Relaxed structures from a DFT study of these cases:
- a 2-atom Ru cluster on bare TiN(111), ending in Ti
- a single Ru adatom on bare TiN(111), ending in Ti
- a 3-atom Ru cluster on bare TiN(111), ending in Ti
- a 4-atom Ru cluster on bare TiN(111), ending in Ti
- a 5-atom Ru cluster on bare TiN(111), ending in Ti
- a 6-atom Ru cluster on bare TiN(111), ending in Ti

They can include metastable forms and reference structures, such as a clean host or a free molecule. Learned potentials proposed many of the starting structures, and made any amorphous part.

A slab (N36O12Ru3Ti48, net moment 2.6 μB), relaxed in r2SCAN+rVV10 with the first 48 atoms held:
99
Lattice="10.3475 0 0 -5.1737 8.9612 0 0 0 26.7" pbc="T T F"
O 1.725 0 2
O 6.898 0 2
O -0.862 1.494 2
O 4.311 1.494 2
O 1.725 2.987 2
O 6.898 2.987 2
O -0.862 4.481 2
O 4.311 4.481 2
O -3.449 5.974 2
O 1.725 5.974 2
O -0.862 7.468 2
O 4.311 7.468 2
Ti 3.449 0 2.95
Ti 8.623 0 2.95
Ti 0.862 1.494 2.95
Ti 6.036 1.494 2.95
Ti -1.725 2.987 2.95
Ti 3.449 2.987 2.95
Ti 0.862 4.481 2.95
Ti 6.036 4.481 2.95
Ti -1.725 5.974 2.95
Ti 3.449 5.974 2.95
Ti -4.312 7.468 2.95
Ti 0.862 7.468 2.95
N 0 0 4.17
N 5.174 0 4.17
N 2.587 1.494 4.17
N 7.761 1.494 4.17
N 0 2.987 4.17
N 5.174 2.987 4.17
N -2.587 4.481 4.17
N 2.587 4.481 4.17
N 0 5.974 4.17
N 5.174 5.974 4.17
N -2.587 7.468 4.17
N 2.587 7.468 4.17
Ti 1.725 0 5.389
Ti 6.898 0 5.389
Ti -0.862 1.494 5.389
Ti 4.311 1.494 5.389
Ti 1.725 2.987 5.389
Ti 6.898 2.987 5.389
Ti -0.862 4.481 5.389
Ti 4.311 4.481 5.389
Ti -3.449 5.974 5.389
Ti 1.725 5.974 5.389
Ti -0.862 7.468 5.389
Ti 4.311 7.468 5.389
N 3.447 0 6.622
N 8.623 0 6.626
N 0.852 1.488 6.634
N 6.048 1.498 6.609
N -1.726 3.004 6.627
N 3.445 2.972 6.621
N 0.862 4.469 6.622
N 6.036 4.493 6.622
N -1.728 5.99 6.621
N 3.448 5.957 6.627
N 0.874 7.463 6.608
N 6.025 7.473 6.634
Ti 5.206 0 7.805
Ti 7.777 1.512 7.845
Ti 5.188 2.993 7.817
Ti 0.014 5.969 7.817
Ti 2.603 7.449 7.845
Ti 10.322 0 7.889
Ti 2.561 1.476 7.869
Ti -0.008 2.981 7.872
Ti 2.576 4.433 7.863
Ti -2.598 4.529 7.863
Ti 5.165 5.981 7.872
Ti -2.613 7.486 7.868
N 6.913 0 9.04
N 4.319 1.489 9.041
N -0.855 7.473 9.041
N 1.7 0 9.107
N 9.475 1.496 9.113
N 1.714 2.969 9.095
N 6.909 3.003 9.053
N -0.867 4.483 9.063
N 4.306 4.478 9.063
N -3.459 5.992 9.095
N 1.736 5.958 9.053
N 4.301 7.465 9.113
Ti 8.559 0 10.21
Ti 0.874 1.514 10.198
Ti 8.6 2.988 10.225
Ti 5.991 4.408 10.238
Ti 0.818 4.553 10.238
Ti 3.426 5.973 10.225
Ti -4.3 7.447 10.198
Ti 3.55 0 10.266
Ti 5.97 1.495 10.269
Ti 3.537 2.992 10.254
Ti -1.637 5.969 10.254
Ti 0.797 7.466 10.269
Ru 5.129 0 11.974
Ru 5.135 2.979 11.983
Ru -0.038 5.983 11.983

A slab (N36O12Ru3Ti48), relaxed in RPBE with the first 48 atoms held:
99
Lattice="10.3475 0 0 -5.1737 8.9612 0 0 0 26.7" pbc="T T F"
O 1.725 0 2
O 6.898 0 2
O -0.862 1.494 2
O 4.311 1.494 2
O 1.725 2.987 2
O 6.898 2.987 2
O -0.862 4.481 2
O 4.311 4.481 2
O -3.449 5.974 2
O 1.725 5.974 2
O -0.862 7.468 2
O 4.311 7.468 2
Ti 3.449 0 2.95
Ti 8.623 0 2.95
Ti 0.862 1.494 2.95
Ti 6.036 1.494 2.95
Ti -1.725 2.987 2.95
Ti 3.449 2.987 2.95
Ti 0.862 4.481 2.95
Ti 6.036 4.481 2.95
Ti -1.725 5.974 2.95
Ti 3.449 5.974 2.95
Ti -4.312 7.468 2.95
Ti 0.862 7.468 2.95
N 0 0 4.17
N 5.174 0 4.17
N 2.587 1.494 4.17
N 7.761 1.494 4.17
N 0 2.987 4.17
N 5.174 2.987 4.17
N -2.587 4.481 4.17
N 2.587 4.481 4.17
N 0 5.974 4.17
N 5.174 5.974 4.17
N -2.587 7.468 4.17
N 2.587 7.468 4.17
Ti 1.725 0 5.389
Ti 6.898 0 5.389
Ti -0.862 1.494 5.389
Ti 4.311 1.494 5.389
Ti 1.725 2.987 5.389
Ti 6.898 2.987 5.389
Ti -0.862 4.481 5.389
Ti 4.311 4.481 5.389
Ti -3.449 5.974 5.389
Ti 1.725 5.974 5.389
Ti -0.862 7.468 5.389
Ti 4.311 7.468 5.389
N 6.047 1.498 6.645
N 0.873 7.464 6.645
N 3.446 0 6.656
N 8.622 0 6.661
N 0.852 1.488 6.666
N -1.725 3.001 6.66
N 3.446 2.974 6.655
N 0.861 4.469 6.656
N 6.035 4.493 6.656
N -1.728 5.988 6.655
N 3.449 5.96 6.661
N 6.026 7.474 6.666
Ti 5.199 0 7.863
Ti 10.321 0 7.942
Ti 2.563 1.477 7.926
Ti 7.779 1.511 7.907
Ti -0.008 2.978 7.927
Ti 5.185 2.993 7.88
Ti 2.578 4.436 7.917
Ti -2.596 4.525 7.917
Ti 0.011 5.968 7.879
Ti 5.165 5.983 7.927
Ti -2.611 7.484 7.926
Ti 2.605 7.45 7.907
N 6.917 0 9.125
N 4.317 1.492 9.123
N 6.911 3.003 9.133
N -0.867 4.48 9.141
N 4.307 4.482 9.141
N 1.737 5.958 9.133
N -0.856 7.47 9.123
N 1.703 0 9.189
N 9.473 1.497 9.197
N 1.714 2.962 9.181
N -3.46 5.999 9.181
N 4.299 7.465 9.197
Ti 8.57 0 10.307
Ti 0.868 1.506 10.287
Ti 3.538 2.996 10.348
Ti 8.599 2.991 10.319
Ti 5.998 4.416 10.328
Ti 0.824 4.545 10.328
Ti -1.636 5.965 10.348
Ti 3.425 5.971 10.319
Ti 6.041 7.456 10.287
Ti 3.547 0 10.36
Ti 5.97 1.498 10.361
Ti 0.796 7.463 10.361
Ru 5.118 0 12.118
Ru 5.147 3.003 12.126
Ru -0.027 5.958 12.126

A slab (N36O12Ru4Ti48), relaxed in PBEsol with the first 48 atoms held:
100
Lattice="10.3475 0 0 -5.1737 8.9612 0 0 0 26.7" pbc="T T F"
O 1.725 0 2
O 6.898 0 2
O -0.862 1.494 2
O 4.311 1.494 2
O 1.725 2.987 2
O 6.898 2.987 2
O -0.862 4.481 2
O 4.311 4.481 2
O -3.449 5.974 2
O 1.725 5.974 2
O -0.862 7.468 2
O 4.311 7.468 2
Ti 3.449 0 2.95
Ti 8.623 0 2.95
Ti 0.862 1.494 2.95
Ti 6.036 1.494 2.95
Ti -1.725 2.987 2.95
Ti 3.449 2.987 2.95
Ti 0.862 4.481 2.95
Ti 6.036 4.481 2.95
Ti -1.725 5.974 2.95
Ti 3.449 5.974 2.95
Ti -4.312 7.468 2.95
Ti 0.862 7.468 2.95
N 0 0 4.17
N 5.174 0 4.17
N 2.587 1.494 4.17
N 7.761 1.494 4.17
N 0 2.987 4.17
N 5.174 2.987 4.17
N -2.587 4.481 4.17
N 2.587 4.481 4.17
N 0 5.974 4.17
N 5.174 5.974 4.17
N -2.587 7.468 4.17
N 2.587 7.468 4.17
Ti 1.725 0 5.389
Ti 6.898 0 5.389
Ti -0.862 1.494 5.389
Ti 4.311 1.494 5.389
Ti 1.725 2.987 5.389
Ti 6.898 2.987 5.389
Ti -0.862 4.481 5.389
Ti 4.311 4.481 5.389
Ti -3.449 5.974 5.389
Ti 1.725 5.974 5.389
Ti -0.862 7.468 5.389
Ti 4.311 7.468 5.389
N 8.625 0.01 6.617
N 0.847 1.5 6.606
N 6.046 1.485 6.611
N 3.449 2.99 6.59
N 8.605 2.99 6.626
N 0.847 4.479 6.607
N 6.043 4.495 6.612
N -1.723 5.969 6.618
N 3.461 5.987 6.606
N -4.302 7.486 6.617
N 0.872 7.453 6.615
N -1.714 8.952 6.606
Ti 2.577 1.486 7.785
Ti 5.187 2.988 7.788
Ti 2.577 4.492 7.785
Ti 5.203 6.005 7.835
Ti -2.566 7.461 7.844
Ti 2.607 7.479 7.843
Ti 0.032 8.934 7.834
Ti -0.007 0.026 7.852
Ti 7.746 1.484 7.87
Ti -0.034 2.99 7.859
Ti 7.746 4.494 7.87
Ti -0.006 5.952 7.851
N 4.325 1.508 8.976
N 1.702 2.991 8.957
N 4.324 4.472 8.977
N 1.718 5.984 9.038
N -3.455 8.956 9.036
N 6.902 0 9.101
N -0.868 1.502 9.104
N 6.886 2.99 9.067
N -0.868 4.48 9.106
N -3.448 5.981 9.101
N -0.841 7.439 9.068
N 4.331 7.502 9.071
Ti 3.448 0.066 10.106
Ti 3.393 2.992 10.15
Ti 3.446 5.92 10.108
Ti -4.309 7.475 10.144
Ti 0.863 7.473 10.143
Ti 8.621 0.013 10.163
Ti 0.939 1.547 10.203
Ti 5.94 1.572 10.218
Ti -1.728 2.993 10.19
Ti 0.938 4.441 10.204
Ti 5.941 4.412 10.218
Ti -1.725 5.971 10.162
Ru 3.325 1.278 12.04
Ru 3.322 4.707 12.041
Ru 1.564 2.991 12.096
Ru 5.166 2.994 12.091

A slab (N36O12Ru4Ti48), relaxed in PBEsol with the first 48 atoms held:
100
Lattice="10.3475 0 0 -5.1737 8.9612 0 0 0 26.7" pbc="T T F"
O 1.725 0 2
O 6.898 0 2
O -0.862 1.494 2
O 4.311 1.494 2
O 1.725 2.987 2
O 6.898 2.987 2
O -0.862 4.481 2
O 4.311 4.481 2
O -3.449 5.974 2
O 1.725 5.974 2
O -0.862 7.468 2
O 4.311 7.468 2
Ti 3.449 0 2.95
Ti 8.623 0 2.95
Ti 0.862 1.494 2.95
Ti 6.036 1.494 2.95
Ti -1.725 2.987 2.95
Ti 3.449 2.987 2.95
Ti 0.862 4.481 2.95
Ti 6.036 4.481 2.95
Ti -1.725 5.974 2.95
Ti 3.449 5.974 2.95
Ti -4.312 7.468 2.95
Ti 0.862 7.468 2.95
N 0 0 4.17
N 5.174 0 4.17
N 2.587 1.494 4.17
N 7.761 1.494 4.17
N 0 2.987 4.17
N 5.174 2.987 4.17
N -2.587 4.481 4.17
N 2.587 4.481 4.17
N 0 5.974 4.17
N 5.174 5.974 4.17
N -2.587 7.468 4.17
N 2.587 7.468 4.17
Ti 1.725 0 5.389
Ti 6.898 0 5.389
Ti -0.862 1.494 5.389
Ti 4.311 1.494 5.389
Ti 1.725 2.987 5.389
Ti 6.898 2.987 5.389
Ti -0.862 4.481 5.389
Ti 4.311 4.481 5.389
Ti -3.449 5.974 5.389
Ti 1.725 5.974 5.389
Ti -0.862 7.468 5.389
Ti 4.311 7.468 5.389
N 3.448 0.007 6.611
N 0.856 1.494 6.622
N 6.053 1.494 6.595
N -1.719 2.996 6.611
N 3.448 2.98 6.61
N 0.853 4.466 6.612
N 6.039 4.486 6.594
N -1.736 5.992 6.602
N 3.438 5.956 6.603
N -4.321 7.483 6.612
N 0.866 7.462 6.594
N 3.454 8.952 6.611
Ti 5.206 0.001 7.788
Ti 2.57 1.494 7.842
Ti 7.79 1.493 7.823
Ti 5.205 2.986 7.787
Ti 2.556 4.441 7.837
Ti -2.592 4.507 7.814
Ti -0.011 5.97 7.792
Ti 5.163 5.979 7.793
Ti 2.582 7.441 7.814
Ti -2.618 7.506 7.837
Ti 10.335 0.013 7.863
Ti -0.013 2.974 7.863
N 4.323 1.493 9.015
N 6.921 2.993 9.026
N -0.874 4.482 9.045
N 4.311 4.479 9.013
N 1.711 5.96 9.031
N 6.885 5.987 9.031
N -0.863 7.469 9.013
N 4.3 7.466 9.045
N 1.747 8.955 9.026
N 1.71 0.014 9.098
N 9.475 1.494 9.104
N 1.709 2.973 9.099
Ti 0.873 1.492 10.141
Ti 5.963 1.493 10.218
Ti 3.555 2.988 10.205
Ti 8.579 2.99 10.156
Ti 5.961 4.486 10.206
Ti 0.813 4.586 10.187
Ti -1.645 5.972 10.2
Ti 3.529 5.976 10.2
Ti 5.987 7.362 10.187
Ti 0.787 7.462 10.205
Ti -1.618 8.959 10.205
Ti 3.406 8.957 10.155
Ru 5.102 0.016 11.926
Ru 5.102 2.97 11.926
Ru -0.075 5.995 11.929
Ru 5.099 5.954 11.929

A slab (N36O12Ru4Ti48), relaxed in PBEsol with the first 48 atoms held:
100
Lattice="10.3475 0 0 -5.1737 8.9612 0 0 0 26.7" pbc="T T F"
O 1.725 0 2
O 6.898 0 2
O -0.862 1.494 2
O 4.311 1.494 2
O 1.725 2.987 2
O 6.898 2.987 2
O -0.862 4.481 2
O 4.311 4.481 2
O -3.449 5.974 2
O 1.725 5.974 2
O -0.862 7.468 2
O 4.311 7.468 2
Ti 3.449 0 2.95
Ti 8.623 0 2.95
Ti 0.862 1.494 2.95
Ti 6.036 1.494 2.95
Ti -1.725 2.987 2.95
Ti 3.449 2.987 2.95
Ti 0.862 4.481 2.95
Ti 6.036 4.481 2.95
Ti -1.725 5.974 2.95
Ti 3.449 5.974 2.95
Ti -4.312 7.468 2.95
Ti 0.862 7.468 2.95
N 0 0 4.17
N 5.174 0 4.17
N 2.587 1.494 4.17
N 7.761 1.494 4.17
N 0 2.987 4.17
N 5.174 2.987 4.17
N -2.587 4.481 4.17
N 2.587 4.481 4.17
N 0 5.974 4.17
N 5.174 5.974 4.17
N -2.587 7.468 4.17
N 2.587 7.468 4.17
Ti 1.725 0 5.389
Ti 6.898 0 5.389
Ti -0.862 1.494 5.389
Ti 4.311 1.494 5.389
Ti 1.725 2.987 5.389
Ti 6.898 2.987 5.389
Ti -0.862 4.481 5.389
Ti 4.311 4.481 5.389
Ti -3.449 5.974 5.389
Ti 1.725 5.974 5.389
Ti -0.862 7.468 5.389
Ti 4.311 7.468 5.389
N 8.63 0.006 6.597
N 0.861 1.491 6.604
N 6.025 1.497 6.602
N -1.723 3.008 6.596
N 3.438 2.974 6.615
N 0.878 4.494 6.605
N 6.037 4.474 6.611
N -1.719 5.984 6.611
N 3.463 5.963 6.612
N 0.865 7.474 6.598
N 6.03 7.455 6.615
N -1.741 8.954 6.613
Ti 5.147 0.001 7.807
Ti 7.755 1.528 7.774
Ti 0.013 3.017 7.792
Ti 5.158 2.98 7.829
Ti -2.585 4.513 7.831
Ti 0.024 5.991 7.824
Ti 2.608 7.46 7.794
Ti -5.164 8.955 7.826
Ti 2.555 1.459 7.858
Ti 2.613 4.476 7.853
Ti 5.185 5.933 7.866
Ti -2.61 7.459 7.855
N 6.898 0.004 8.991
N -0.855 1.507 8.992
N 4.293 1.496 9.041
N 6.889 3.006 9.021
N -0.854 4.505 9.03
N 1.734 5.975 9.03
N -0.874 7.458 9.041
N 4.328 7.455 9.03
N 1.727 2.988 9.051
N 4.319 4.458 9.11
N -3.446 5.97 9.103
N -3.465 8.944 9.108
Ti 6.059 4.444 10.148
Ti 6.019 7.476 10.146
Ti 8.549 0.007 10.205
Ti 6.073 1.428 10.228
Ti 0.786 1.587 10.198
Ti -1.688 2.922 10.18
Ti 3.45 2.97 10.16
Ti 0.816 4.41 10.196
Ti -1.702 5.97 10.163
Ti 3.377 6.067 10.186
Ti 0.909 7.523 10.219
Ti -1.615 8.959 10.197
Ru 7.819 1.391 11.949
Ru -0.088 2.945 11.938
Ru 2.562 7.526 11.949
Ru 5.278 0.043 11.959

A slab (N36O12Ru4Ti48, net moment 1.3 μB), relaxed in r2SCAN+rVV10 with the first 48 atoms held:
100
Lattice="10.3475 0 0 -5.1737 8.9612 0 0 0 26.7" pbc="T T F"
O 1.725 0 2
O 6.898 0 2
O -0.862 1.494 2
O 4.311 1.494 2
O 1.725 2.987 2
O 6.898 2.987 2
O -0.862 4.481 2
O 4.311 4.481 2
O -3.449 5.974 2
O 1.725 5.974 2
O -0.862 7.468 2
O 4.311 7.468 2
Ti 3.449 0 2.95
Ti 8.623 0 2.95
Ti 0.862 1.494 2.95
Ti 6.036 1.494 2.95
Ti -1.725 2.987 2.95
Ti 3.449 2.987 2.95
Ti 0.862 4.481 2.95
Ti 6.036 4.481 2.95
Ti -1.725 5.974 2.95
Ti 3.449 5.974 2.95
Ti -4.312 7.468 2.95
Ti 0.862 7.468 2.95
N 0 0 4.17
N 5.174 0 4.17
N 2.587 1.494 4.17
N 7.761 1.494 4.17
N 0 2.987 4.17
N 5.174 2.987 4.17
N -2.587 4.481 4.17
N 2.587 4.481 4.17
N 0 5.974 4.17
N 5.174 5.974 4.17
N -2.587 7.468 4.17
N 2.587 7.468 4.17
Ti 1.725 0 5.389
Ti 6.898 0 5.389
Ti -0.862 1.494 5.389
Ti 4.311 1.494 5.389
Ti 1.725 2.987 5.389
Ti 6.898 2.987 5.389
Ti -0.862 4.481 5.389
Ti 4.311 4.481 5.389
Ti -3.449 5.974 5.389
Ti 1.725 5.974 5.389
Ti -0.862 7.468 5.389
Ti 4.311 7.468 5.389
N 3.451 0.008 6.625
N 0.856 1.494 6.635
N 6.051 1.494 6.608
N -1.721 2.995 6.627
N 3.45 2.98 6.625
N 0.854 4.469 6.625
N 6.039 4.486 6.608
N -1.736 5.993 6.617
N 3.438 5.956 6.617
N 0.865 7.463 6.608
N 6.028 7.48 6.625
N 3.453 8.953 6.626
Ti 5.208 0.002 7.814
Ti 7.785 1.494 7.846
Ti 5.208 2.985 7.814
Ti -2.591 4.51 7.836
Ti -0.01 5.972 7.816
Ti 5.163 5.977 7.816
Ti 2.582 7.439 7.836
Ti 10.336 0.009 7.886
Ti 2.57 1.494 7.87
Ti -0.012 2.978 7.886
Ti 2.557 4.439 7.86
Ti -2.616 7.509 7.86
N 4.323 1.494 9.048
N 4.314 4.479 9.046
N -0.86 7.47 9.046
N 1.709 0.017 9.109
N 9.476 1.494 9.118
N 1.709 2.97 9.109
N 6.919 2.994 9.051
N -0.871 4.485 9.067
N 1.709 5.959 9.052
N 6.883 5.989 9.052
N 4.302 7.463 9.067
N 1.745 8.955 9.052
Ti 0.872 1.494 10.197
Ti 8.578 2.989 10.219
Ti 0.823 4.572 10.233
Ti 5.996 7.377 10.233
Ti 3.404 8.96 10.219
Ti 5.97 1.494 10.284
Ti 3.542 2.992 10.263
Ti 5.97 4.488 10.272
Ti -1.651 5.963 10.261
Ti 3.523 5.985 10.261
Ti 0.796 7.461 10.273
Ti -1.631 8.957 10.263
Ru 5.115 0.005 11.979
Ru 5.115 2.983 11.979
Ru -0.063 5.952 11.982
Ru 5.111 5.996 11.982

A slab (N36O12Ru4Ti48), relaxed in RPBE with the first 48 atoms held:
100
Lattice="10.3475 0 0 -5.1737 8.9612 0 0 0 26.7" pbc="T T F"
O 1.725 0 2
O 6.898 0 2
O -0.862 1.494 2
O 4.311 1.494 2
O 1.725 2.987 2
O 6.898 2.987 2
O -0.862 4.481 2
O 4.311 4.481 2
O -3.449 5.974 2
O 1.725 5.974 2
O -0.862 7.468 2
O 4.311 7.468 2
Ti 3.449 0 2.95
Ti 8.623 0 2.95
Ti 0.862 1.494 2.95
Ti 6.036 1.494 2.95
Ti -1.725 2.987 2.95
Ti 3.449 2.987 2.95
Ti 0.862 4.481 2.95
Ti 6.036 4.481 2.95
Ti -1.725 5.974 2.95
Ti 3.449 5.974 2.95
Ti -4.312 7.468 2.95
Ti 0.862 7.468 2.95
N 0 0 4.17
N 5.174 0 4.17
N 2.587 1.494 4.17
N 7.761 1.494 4.17
N 0 2.987 4.17
N 5.174 2.987 4.17
N -2.587 4.481 4.17
N 2.587 4.481 4.17
N 0 5.974 4.17
N 5.174 5.974 4.17
N -2.587 7.468 4.17
N 2.587 7.468 4.17
Ti 1.725 0 5.389
Ti 6.898 0 5.389
Ti -0.862 1.494 5.389
Ti 4.311 1.494 5.389
Ti 1.725 2.987 5.389
Ti 6.898 2.987 5.389
Ti -0.862 4.481 5.389
Ti 4.311 4.481 5.389
Ti -3.449 5.974 5.389
Ti 1.725 5.974 5.389
Ti -0.862 7.468 5.389
Ti 4.311 7.468 5.389
N 6.05 1.494 6.645
N 6.038 4.485 6.644
N 0.864 7.463 6.644
N 3.451 0.007 6.658
N 0.857 1.494 6.666
N -1.722 2.995 6.66
N 3.451 2.981 6.658
N 0.854 4.47 6.658
N -1.734 5.99 6.651
N 3.439 5.958 6.652
N 6.028 7.479 6.658
N 3.452 8.954 6.66
Ti 5.206 0.002 7.877
Ti 10.336 0.012 7.937
Ti 2.572 1.494 7.923
Ti 7.789 1.494 7.906
Ti -0.012 2.975 7.937
Ti 5.206 2.986 7.877
Ti 2.56 4.442 7.914
Ti -2.592 4.508 7.893
Ti -0.011 5.971 7.881
Ti 5.163 5.977 7.881
Ti 2.581 7.44 7.893
Ti -2.614 7.506 7.914
N 4.323 1.494 9.132
N 6.92 2.995 9.137
N -0.874 4.483 9.148
N 4.313 4.481 9.129
N 1.712 5.959 9.134
N 6.886 5.99 9.134
N -0.86 7.468 9.129
N 4.299 7.465 9.148
N 1.746 8.953 9.137
N 1.711 0.02 9.188
N 9.477 1.494 9.199
N 1.711 2.968 9.188
Ti 0.87 1.494 10.281
Ti 8.583 2.989 10.31
Ti 0.824 4.564 10.325
Ti 5.998 7.385 10.325
Ti 3.409 8.959 10.31
Ti 5.973 1.494 10.375
Ti 3.542 2.993 10.357
Ti 5.971 4.493 10.367
Ti -1.657 5.964 10.36
Ti 3.517 5.984 10.36
Ti 0.798 7.456 10.366
Ti -1.632 8.956 10.357
Ru 5.113 0.001 12.123
Ru 5.113 2.987 12.122
Ru -0.056 5.92 12.125
Ru 5.118 6.028 12.125

A slab (N36O12Ru5Ti48), relaxed in PBEsol with the first 48 atoms held:
101
Lattice="10.3475 0 0 -5.1737 8.9612 0 0 0 26.7" pbc="T T F"
O 1.725 0 2
O 6.898 0 2
O -0.862 1.494 2
O 4.311 1.494 2
O 1.725 2.987 2
O 6.898 2.987 2
O -0.862 4.481 2
O 4.311 4.481 2
O -3.449 5.974 2
O 1.725 5.974 2
O -0.862 7.468 2
O 4.311 7.468 2
Ti 3.449 0 2.95
Ti 8.623 0 2.95
Ti 0.862 1.494 2.95
Ti 6.036 1.494 2.95
Ti -1.725 2.987 2.95
Ti 3.449 2.987 2.95
Ti 0.862 4.481 2.95
Ti 6.036 4.481 2.95
Ti -1.725 5.974 2.95
Ti 3.449 5.974 2.95
Ti -4.312 7.468 2.95
Ti 0.862 7.468 2.95
N 0 0 4.17
N 5.174 0 4.17
N 2.587 1.494 4.17
N 7.761 1.494 4.17
N 0 2.987 4.17
N 5.174 2.987 4.17
N -2.587 4.481 4.17
N 2.587 4.481 4.17
N 0 5.974 4.17
N 5.174 5.974 4.17
N -2.587 7.468 4.17
N 2.587 7.468 4.17
Ti 1.725 0 5.389
Ti 6.898 0 5.389
Ti -0.862 1.494 5.389
Ti 4.311 1.494 5.389
Ti 1.725 2.987 5.389
Ti 6.898 2.987 5.389
Ti -0.862 4.481 5.389
Ti 4.311 4.481 5.389
Ti -3.449 5.974 5.389
Ti 1.725 5.974 5.389
Ti -0.862 7.468 5.389
Ti 4.311 7.468 5.389
N 8.617 0.008 6.614
N 0.846 1.493 6.599
N 6.04 1.485 6.598
N 3.446 2.982 6.59
N 8.602 2.996 6.611
N 0.854 4.48 6.598
N 6.037 4.501 6.61
N -1.715 5.973 6.614
N 3.466 5.986 6.61
N -4.306 7.477 6.614
N 0.88 7.454 6.612
N -1.717 8.946 6.6
Ti 10.33 0.01 7.839
Ti 2.563 1.452 7.777
Ti 7.742 1.506 7.844
Ti -0.04 2.991 7.816
Ti 5.187 2.991 7.781
Ti 2.584 4.494 7.781
Ti 0.021 5.964 7.845
Ti -2.569 7.458 7.84
Ti 0.023 8.929 7.817
Ti 7.738 4.509 7.864
Ti 5.196 6.013 7.871
Ti 2.622 7.463 7.865
N 4.317 1.481 8.974
N 1.711 2.986 8.974
N 6.898 2.998 9.049
N 4.323 4.501 9.005
N 1.734 5.979 9.049
N -3.459 8.944 9.038
N 9.463 1.493 9.057
N -0.876 4.487 9.062
N -3.44 5.989 9.123
N -0.851 7.448 9.058
N 4.321 7.483 9.123
N 1.738 8.953 9.063
Ti 3.451 2.987 10.113
Ti -4.292 7.502 10.144
Ti 8.611 0.02 10.166
Ti 3.501 0.074 10.212
Ti 5.955 1.496 10.216
Ti 0.901 1.575 10.212
Ti -1.633 2.987 10.215
Ti 0.907 4.412 10.216
Ti 5.98 4.367 10.204
Ti 3.379 5.868 10.206
Ti -1.701 5.972 10.166
Ti 0.818 7.546 10.215
Ru 5.029 0.197 11.996
Ru 2.692 1.69 11.992
Ru 0.223 2.958 11.993
Ru 5.064 3.003 11.988
Ru 2.639 4.401 11.99

A slab (N36O12Ru5Ti48), relaxed in PBEsol with the first 48 atoms held:
101
Lattice="10.3475 0 0 -5.1737 8.9612 0 0 0 26.7" pbc="T T F"
O 1.725 0 2
O 6.898 0 2
O -0.862 1.494 2
O 4.311 1.494 2
O 1.725 2.987 2
O 6.898 2.987 2
O -0.862 4.481 2
O 4.311 4.481 2
O -3.449 5.974 2
O 1.725 5.974 2
O -0.862 7.468 2
O 4.311 7.468 2
Ti 3.449 0 2.95
Ti 8.623 0 2.95
Ti 0.862 1.494 2.95
Ti 6.036 1.494 2.95
Ti -1.725 2.987 2.95
Ti 3.449 2.987 2.95
Ti 0.862 4.481 2.95
Ti 6.036 4.481 2.95
Ti -1.725 5.974 2.95
Ti 3.449 5.974 2.95
Ti -4.312 7.468 2.95
Ti 0.862 7.468 2.95
N 0 0 4.17
N 5.174 0 4.17
N 2.587 1.494 4.17
N 7.761 1.494 4.17
N 0 2.987 4.17
N 5.174 2.987 4.17
N -2.587 4.481 4.17
N 2.587 4.481 4.17
N 0 5.974 4.17
N 5.174 5.974 4.17
N -2.587 7.468 4.17
N 2.587 7.468 4.17
Ti 1.725 0 5.389
Ti 6.898 0 5.389
Ti -0.862 1.494 5.389
Ti 4.311 1.494 5.389
Ti 1.725 2.987 5.389
Ti 6.898 2.987 5.389
Ti -0.862 4.481 5.389
Ti 4.311 4.481 5.389
Ti -3.449 5.974 5.389
Ti 1.725 5.974 5.389
Ti -0.862 7.468 5.389
Ti 4.311 7.468 5.389
N 3.442 0.01 6.601
N 0.845 1.484 6.619
N 6.044 1.507 6.584
N -1.715 3.006 6.607
N 3.44 2.986 6.607
N 0.869 4.471 6.612
N 6.048 4.498 6.607
N -1.718 5.986 6.602
N 3.45 5.955 6.619
N 0.875 7.467 6.601
N 6.024 7.469 6.612
N 3.452 8.953 6.607
Ti 5.185 0.02 7.758
Ti 2.558 1.503 7.833
Ti 7.781 1.51 7.786
Ti 5.178 3.014 7.787
Ti -2.567 4.514 7.829
Ti 0.025 5.968 7.808
Ti 2.609 7.448 7.832
Ti -2.605 7.486 7.808
Ti 0.008 2.99 7.855
Ti 2.569 4.434 7.869
Ti 5.173 5.983 7.855
Ti 5.142 8.922 7.869
N 1.707 0.008 9.046
N 6.912 0.004 8.99
N 4.308 1.508 8.99
N 6.908 3.005 9.006
N -0.855 4.487 9.05
N -3.447 5.984 9.05
N 1.74 5.963 9.046
N -0.858 7.475 8.997
N -0.861 1.493 9.052
N 1.712 2.972 9.12
N 4.31 4.481 9.052
N 4.305 7.449 9.12
Ti 8.552 0.09 10.199
Ti 0.865 1.487 10.154
Ti 6.033 1.49 10.157
Ti 8.566 2.903 10.213
Ti 3.562 2.97 10.199
Ti 5.992 4.39 10.212
Ti 0.798 4.578 10.2
Ti -1.69 6.037 10.217
Ti 3.442 5.974 10.154
Ti -4.196 7.461 10.2
Ti 0.8 7.48 10.216
Ti -1.683 8.914 10.216
Ru 7.705 1.483 11.937
Ru 5.197 2.931 11.938
Ru 5.175 0.003 11.954
Ru -0.017 6.13 11.97
Ru -2.442 7.527 11.97
